Relaxed structures from a DFT study of these cases:
- a Si dangling bond (backed by three Si) with added F near the interface of nitrided SiO2 on Si(001)
- a Si dangling bond (backed by three Si) near the interface of nitrided SiO2 on Si(001)

They can include metastable forms and reference structures, such as a clean host or a free molecule. Learned potentials proposed many of the starting structures, and made any amorphous part.

A periodic cell (FH4N9O79Si169), relaxed in r2SCAN:
262
Lattice="12.1738 0 0 0 12.1738 0 0.1774 0.0424 29.7856" pbc="T T T"
O 0.745 5.768 0.127
O 4.861 9.848 0.163
O 7.215 2.593 0.301
Si 10.697 11.721 0.328
Si 1.613 0.289 0.363
Si 4.032 5.382 0.547
Si 8.765 3.047 0.552
O 1.287 3.41 0.637
Si 10.766 7.88 0.591
Si 6.36 10.365 0.603
Si 5.782 1.914 0.661
Si 8.486 6.996 0.724
Si 3.414 9.28 0.715
Si 0.073 6.34 1.553
Si 9.791 1.258 1.73
Si 1.411 2.209 1.743
Si 10.942 9.875 1.804
Si 4.853 3.664 1.898
Si 8.611 4.964 1.88
Si 3.755 7.291 1.868
Si 7.347 8.645 1.899
Si 6.103 0.036 1.996
Si 2.418 10.936 1.961
Si 11.642 1.842 3.096
Si 10.558 5.441 3.085
Si 1.838 6.756 3.118
Si 8.026 0.616 3.212
Si 3.078 2.97 3.246
Si 6.737 4.323 3.192
Si 5.554 7.919 3.237
Si 9.164 9.285 3.241
Si 0.594 10.303 3.241
Si 4.24 11.642 3.294
Si 9.854 7.328 4.441
Si 0.034 0.026 4.526
Si 7.377 2.475 4.529
Si 11.053 3.649 4.517
Si 2.428 4.884 4.481
Si 6.146 6.106 4.595
Si 1.25 8.506 4.581
Si 4.896 9.76 4.565
Si 3.699 1.246 4.684
Si 8.577 11.028 4.656
Si 1.835 0.621 5.949
Si 5.572 1.861 5.945
Si 9.205 3.08 5.886
Si 0.659 4.278 5.908
Si 4.268 5.489 5.876
Si 8.023 6.723 5.864
Si 11.6 7.918 5.914
Si 3.084 9.135 5.923
Si 6.721 10.38 5.936
Si 10.427 11.613 5.956
Si 6.137 0.023 7.303
Si 9.801 1.269 7.282
Si 1.258 2.469 7.288
Si 4.913 3.691 7.272
Si 8.598 4.909 7.257
Si 0.043 6.101 7.274
Si 3.69 7.302 7.272
Si 7.372 8.534 7.251
Si 11.017 9.753 7.281
Si 2.468 10.958 7.283
Si 7.98 0.629 8.633
Si 3.09 3.071 8.641
Si 6.749 4.315 8.617
Si 10.404 5.516 8.643
Si 1.868 6.708 8.643
Si 5.535 7.915 8.613
Si 9.181 9.151 8.631
Si 4.297 11.581 8.637
Si 11.615 1.87 8.652
Si 0.665 10.339 8.655
Si 12.229 0.015 9.977
Si 3.679 1.233 9.984
Si 7.363 2.469 9.957
Si 11.023 3.705 10
Si 2.502 4.902 10.019
Si 6.147 6.124 10.015
Si 9.785 7.336 10.014
Si 1.258 8.514 10.03
Si 4.899 9.736 9.982
Si 8.575 10.97 9.993
Si 5.524 1.856 11.291
Si 9.186 3.096 11.318
Si 6.729 10.345 11.325
Si 10.416 11.573 11.334
Si 1.866 0.607 11.359
Si 0.675 4.291 11.373
Si 4.322 5.544 11.397
Si 7.969 6.724 11.391
Si 11.598 7.932 11.4
Si 3.083 9.127 11.387
Si 9.828 1.264 12.622
Si 6.079 12.185 12.625
Si 1.3 2.448 12.705
Si 4.981 3.679 12.672
Si 8.584 4.877 12.738
Si 7.337 8.554 12.741
Si 2.418 10.941 12.742
Si 12.215 6.095 12.752
Si 3.707 7.358 12.822
Si 10.995 9.778 12.755
Si 7.949 0.661 13.856
Si 11.641 1.819 14.039
Si 3.177 3.064 14.003
Si 4.271 11.552 14.028
Si 6.766 4.259 14.103
Si 10.412 5.42 14.122
Si 1.825 6.736 14.143
Si 9.159 9.18 14.092
Si 5.564 7.975 14.191
Si 0.608 10.358 14.191
Si 8.528 11.127 15.3
Si 3.735 1.229 15.354
Si 7.405 2.376 15.36
Si 2.521 4.844 15.366
Si 9.787 7.29 15.373
Si 12.18 0.053 15.526
Si 11.038 3.572 15.491
Si 6.161 6.049 15.496
Si 4.957 9.877 15.546
Si 1.178 8.526 15.595
Si 5.74 1.262 16.577
Si 1.858 0.918 16.734
Si 9.361 2.416 16.677
Si 0.877 3.872 16.708
Si 4.169 5.82 16.729
Si 7.93 6.973 16.724
Si 6.622 11.207 16.683
Si 10.107 12.178 16.693
Si 3.183 8.892 16.804
Si 11.376 8.072 16.883
H 10.789 9.44 16.939
O 3.705 7.359 17.026
O 7.25 8.489 17.014
O 1.388 2.406 17.274
O 0.726 4.89 17.97
O 2.331 12.151 17.995
F 5.484 1.844 18.054
O 9.016 3.221 18.11
O 4.231 5.172 18.227
N 9.956 11.343 18.241
N 3.007 9.491 18.446
O 0.413 10.484 18.379
N 7.179 10.806 18.353
Si 7.04 9.101 18.52
Si 1.954 10.8 18.816
Si 8.412 6.688 19.021
O 5.568 8.723 19.03
Si 8.468 11.669 19.098
Si 11.194 7.468 19.239
Si 11.196 10.583 19.206
O 8.197 1.097 19.289
O 8.14 8.285 19.411
Si 8.379 2.7 19.514
Si 0.844 5.227 19.546
O 7.139 5.853 19.547
Si 4.07 8.741 19.612
Si 3.811 5.595 19.742
N 9.951 6.206 19.674
O 0.432 6.796 19.727
O 6.918 3.3 19.909
O 3.704 7.199 19.953
N 10.969 9.021 20.048
O 2.343 4.981 20.088
O 11.886 4.347 20.299
O 1.964 11.041 20.412
O 11.332 11.708 20.389
Si 6.549 4.742 20.553
O 8.755 11.148 20.613
Si 10.366 4.798 20.703
O 4.951 4.936 20.69
N 9.402 3.296 20.797
O 4.049 9.632 20.972
Si 10.082 11.674 21.425
Si 2.917 10.588 21.638
Si 10.738 9.014 21.785
O 7.348 5.011 21.942
O 9.817 0.894 22.1
O 10.482 5.344 22.248
O 9.429 8.185 22.244
Si 9.309 2.402 22.312
O 3.474 11.953 22.294
O 10.485 10.495 22.427
O 12.043 8.47 22.581
O 2.166 9.717 22.76
O 7.843 2.249 23.031
O 5.845 0.514 23.08
O 10.381 3.009 23.344
Si 7.05 5.652 23.393
Si 10.988 4.489 23.534
O 5.453 5.531 23.475
Si 4.306 0.327 23.552
O 0.423 4.442 23.602
O 7.434 7.219 23.554
Si 0.948 9.108 23.61
Si 8.746 8.167 23.724
Si 6.986 1.236 23.983
O 2.898 5.242 23.997
O 3.852 1.781 24.148
O 8.393 9.653 24.298
O 7.793 4.78 24.54
O 7.922 0.081 24.567
Si 4.369 5.434 24.637
O 1.43 7.913 24.584
O 0.367 10.274 24.556
Si 1.573 4.643 24.708
H 9.668 7.535 24.661
O 4.152 11.404 24.736
O 10.377 5.037 24.923
Si 8.735 10.999 25.148
O 10.29 11.454 25.082
O 6.183 1.963 25.233
Si 4.625 2.463 25.432
O 1.876 3.295 25.541
O 4.657 4.086 25.491
O 4.506 6.794 25.502
Si 8.976 4.638 25.644
Si 11.663 10.918 25.734
O 1.098 5.655 25.854
Si 0.895 7.228 25.95
O 5.357 9.393 25.884
Si 4.354 10.656 26.137
O 9.05 3.137 26.248
O 11.497 7.442 26.217
Si 5.258 7.867 26.459
O 0.357 12.053 26.483
O 2.972 10.007 26.705
O 8.363 10.762 26.702
O 6.735 7.358 26.79
N 3.768 2.045 26.892
O 8.711 5.647 26.857
O 11.258 9.882 26.9
Si 2.285 2.934 27.068
O 1.692 7.782 27.227
O 9.211 8.196 27.245
O 4.851 11.748 27.246
Si 10.809 8.403 27.313
O 10.794 1.484 27.47
Si 8.142 7.009 27.481
Si 9.391 2.263 27.578
O 1.149 2.023 27.73
Si 2.861 8.744 27.727
Si 12.242 0.843 27.755
N 8.228 1.047 27.847
H 7.262 1.344 27.773
O 4.292 7.964 27.761
Si 4.206 0.847 28.041
O 2.335 4.246 28.044
Si 8.439 11.548 28.116
O 9.536 3.31 28.828
O 11.341 8.089 28.793
O 9.859 11.327 28.893
O 2.944 0.413 28.964
O 5.343 1.482 29.004
O 7.292 10.851 29.02
O 7.926 6.8 29.055
H 5.117 5.623 29.171
O 2.554 9.194 29.234
N 0.21 0.106 29.339
Si 2.09 4.7 29.599

A periodic cell (FH4N9O79Si169), relaxed in HSE06:
262
Lattice="12.1738 0 0 0 12.1738 0 0.1774 0.0424 29.7856" pbc="T T T"
O 0.736 5.751 0.161
O 4.876 9.833 0.189
O 7.216 2.589 0.339
Si 10.702 11.73 0.344
Si 1.614 0.294 0.379
Si 8.764 3.045 0.577
Si 4.021 5.374 0.579
Si 10.767 7.88 0.617
Si 6.369 10.362 0.626
Si 5.781 1.913 0.682
O 1.284 3.398 0.668
Si 3.426 9.273 0.73
Si 8.496 6.989 0.752
Si 0.07 6.336 1.579
Si 9.794 1.258 1.752
Si 1.409 2.2 1.773
Si 10.942 9.88 1.82
Si 4.855 3.66 1.922
Si 8.612 4.959 1.907
Si 3.753 7.287 1.892
Si 7.35 8.639 1.918
Si 6.102 0.033 2.016
Si 2.421 10.932 1.968
Si 11.641 1.838 3.12
Si 10.559 5.439 3.106
Si 1.836 6.755 3.139
Si 8.026 0.612 3.229
Si 6.737 4.32 3.213
Si 3.08 2.965 3.268
Si 5.556 7.915 3.254
Si 9.167 9.285 3.255
Si 0.598 10.301 3.253
Si 4.237 11.639 3.309
Si 0.036 0.021 4.54
Si 7.378 2.47 4.543
Si 11.056 3.647 4.535
Si 2.429 4.881 4.496
Si 9.856 7.327 4.452
Si 6.147 6.103 4.611
Si 1.25 8.506 4.596
Si 4.896 9.757 4.576
Si 3.7 1.24 4.702
Si 8.577 11.025 4.67
Si 9.206 3.078 5.898
Si 0.662 4.275 5.922
Si 4.268 5.486 5.888
Si 8.026 6.721 5.874
Si 11.6 7.916 5.926
Si 3.086 9.132 5.934
Si 6.721 10.377 5.946
Si 1.835 0.616 5.963
Si 5.574 1.856 5.957
Si 10.429 11.609 5.967
Si 6.14 0.019 7.312
Si 9.804 1.266 7.29
Si 1.26 2.466 7.298
Si 4.915 3.687 7.28
Si 8.599 4.907 7.265
Si 0.045 6.099 7.281
Si 3.691 7.299 7.28
Si 7.373 8.531 7.258
Si 11.018 9.75 7.291
Si 2.471 10.953 7.293
Si 7.984 0.625 8.638
Si 3.092 3.067 8.648
Si 6.75 4.312 8.622
Si 10.405 5.512 8.648
Si 1.869 6.704 8.649
Si 5.537 7.911 8.618
Si 9.182 9.147 8.637
Si 4.299 11.576 8.643
Si 11.617 1.867 8.659
Si 0.667 10.334 8.661
Si 3.683 1.229 9.988
Si 7.366 2.467 9.959
Si 11.026 3.703 10.003
Si 2.504 4.899 10.023
Si 6.149 6.12 10.019
Si 9.786 7.332 10.016
Si 1.26 8.509 10.033
Si 4.901 9.731 9.984
Si 8.578 10.966 9.995
Si 0.058 12.184 9.979
Si 5.529 1.852 11.291
Si 9.189 3.094 11.317
Si 6.732 10.341 11.324
Si 10.42 11.567 11.332
Si 1.869 0.602 11.359
Si 0.677 4.287 11.374
Si 4.324 5.54 11.399
Si 7.971 6.719 11.392
Si 11.6 7.926 11.399
Si 3.085 9.121 11.385
Si 9.832 1.26 12.614
Si 6.082 12.179 12.621
Si 1.304 2.443 12.7
Si 4.986 3.674 12.67
Si 8.587 4.874 12.738
Si 7.34 8.551 12.736
Si 10.999 9.773 12.749
Si 2.421 10.934 12.736
Si 12.215 6.092 12.752
Si 3.709 7.353 12.82
Si 7.954 0.655 13.847
Si 11.643 1.813 14.027
Si 3.181 3.058 13.997
Si 4.274 11.542 14.019
Si 6.771 4.253 14.1
Si 10.414 5.416 14.121
Si 1.826 6.733 14.139
Si 9.164 9.175 14.083
Si 5.568 7.971 14.185
Si 0.612 10.35 14.182
Si 3.737 1.217 15.341
Si 7.411 2.365 15.35
Si 8.538 11.122 15.287
Si 2.522 4.839 15.356
Si 9.787 7.291 15.37
Si 12.184 0.048 15.51
Si 11.041 3.56 15.478
Si 6.166 6.048 15.486
Si 4.963 9.87 15.537
Si 1.181 8.524 15.59
Si 5.744 1.245 16.556
Si 1.86 0.908 16.721
Si 9.366 2.403 16.665
Si 0.88 3.859 16.694
Si 4.171 5.821 16.712
Si 7.929 6.974 16.721
Si 6.634 11.194 16.665
Si 10.115 12.173 16.678
Si 3.189 8.892 16.799
Si 11.375 8.084 16.875
H 10.793 9.455 16.923
O 3.709 7.359 17.003
O 7.237 8.482 17.013
O 1.39 2.395 17.254
F 5.48 1.823 18.03
O 0.725 4.873 17.955
O 2.327 12.14 17.979
O 9.028 3.207 18.096
O 4.233 5.175 18.208
N 9.969 11.345 18.227
N 7.196 10.803 18.332
N 3.015 9.488 18.44
O 0.422 10.466 18.382
Si 7.043 9.102 18.515
Si 1.961 10.796 18.812
Si 8.416 6.687 19.016
O 5.572 8.75 19.04
Si 8.481 11.67 19.078
Si 11.191 7.467 19.229
Si 11.2 10.575 19.197
O 8.211 1.096 19.273
O 8.138 8.279 19.401
Si 8.389 2.697 19.501
Si 0.846 5.224 19.526
O 7.157 5.841 19.547
Si 4.073 8.742 19.61
Si 3.817 5.593 19.723
N 9.956 6.206 19.665
O 0.431 6.791 19.698
O 6.93 3.295 19.898
O 3.721 7.195 19.935
N 10.964 9.017 20.041
O 2.346 4.989 20.065
O 11.89 4.349 20.284
O 1.982 11.05 20.405
O 11.342 11.7 20.375
Si 6.554 4.733 20.545
O 8.766 11.153 20.591
Si 10.374 4.798 20.696
O 4.956 4.929 20.665
N 9.405 3.3 20.788
O 4.035 9.615 20.979
Si 10.089 11.678 21.403
Si 2.913 10.582 21.64
Si 10.729 9.022 21.778
O 7.334 4.999 21.944
O 9.831 0.901 22.068
O 10.498 5.332 22.241
O 9.421 8.202 22.247
Si 9.315 2.4 22.3
O 3.478 11.936 22.309
O 10.479 10.503 22.411
O 12.03 8.485 22.579
O 2.146 9.722 22.757
O 7.856 2.229 23.027
O 5.842 0.515 23.079
O 10.387 3.003 23.332
Si 7.045 5.65 23.391
Si 10.989 4.482 23.534
O 5.448 5.544 23.473
O 7.442 7.211 23.549
Si 4.309 0.314 23.564
O 0.421 4.439 23.628
Si 0.929 9.121 23.612
Si 8.741 8.174 23.726
Si 6.985 1.231 23.98
O 2.896 5.254 24.011
O 3.846 1.759 24.165
O 8.377 9.65 24.314
O 7.781 4.777 24.541
O 7.908 0.073 24.575
Si 4.373 5.436 24.639
O 1.396 7.927 24.593
O 0.355 10.289 24.558
Si 1.575 4.653 24.724
H 9.671 7.547 24.659
O 4.176 11.391 24.747
O 10.357 5.029 24.911
O 10.273 11.441 25.092
O 6.181 1.963 25.223
Si 8.719 10.996 25.163
Si 4.625 2.459 25.434
O 4.66 4.08 25.476
O 4.527 6.786 25.514
O 1.889 3.312 25.56
Si 8.963 4.637 25.645
Si 11.647 10.913 25.742
O 1.108 5.67 25.865
O 5.356 9.389 25.917
Si 0.882 7.238 25.962
O 11.487 7.421 26.248
Si 4.36 10.657 26.156
O 9.047 3.148 26.271
Si 5.255 7.861 26.481
O 0.328 12.046 26.503
O 2.98 10.013 26.725
O 8.355 10.776 26.722
O 6.725 7.36 26.842
N 3.779 2.058 26.905
O 8.696 5.652 26.85
O 11.251 9.863 26.896
Si 2.291 2.937 27.084
O 1.677 7.809 27.232
O 9.205 8.188 27.263
Si 10.801 8.393 27.333
O 4.841 11.758 27.26
O 10.8 1.51 27.494
Si 8.141 7.003 27.505
Si 9.393 2.276 27.601
O 1.157 2.011 27.721
Si 2.858 8.748 27.738
Si 12.237 0.847 27.769
H 7.271 1.351 27.799
O 4.273 7.948 27.767
N 8.235 1.056 27.869
Si 4.208 0.86 28.058
O 2.329 4.233 28.078
Si 8.445 11.557 28.137
O 11.323 8.096 28.818
O 9.529 3.314 28.855
O 9.868 11.342 28.907
O 2.949 0.438 28.988
O 5.344 1.489 29.023
O 7.955 6.777 29.079
O 7.31 10.86 29.054
H 5.1 5.62 29.202
O 2.568 9.191 29.249
N 0.212 0.119 29.356
Si 2.081 4.687 29.631
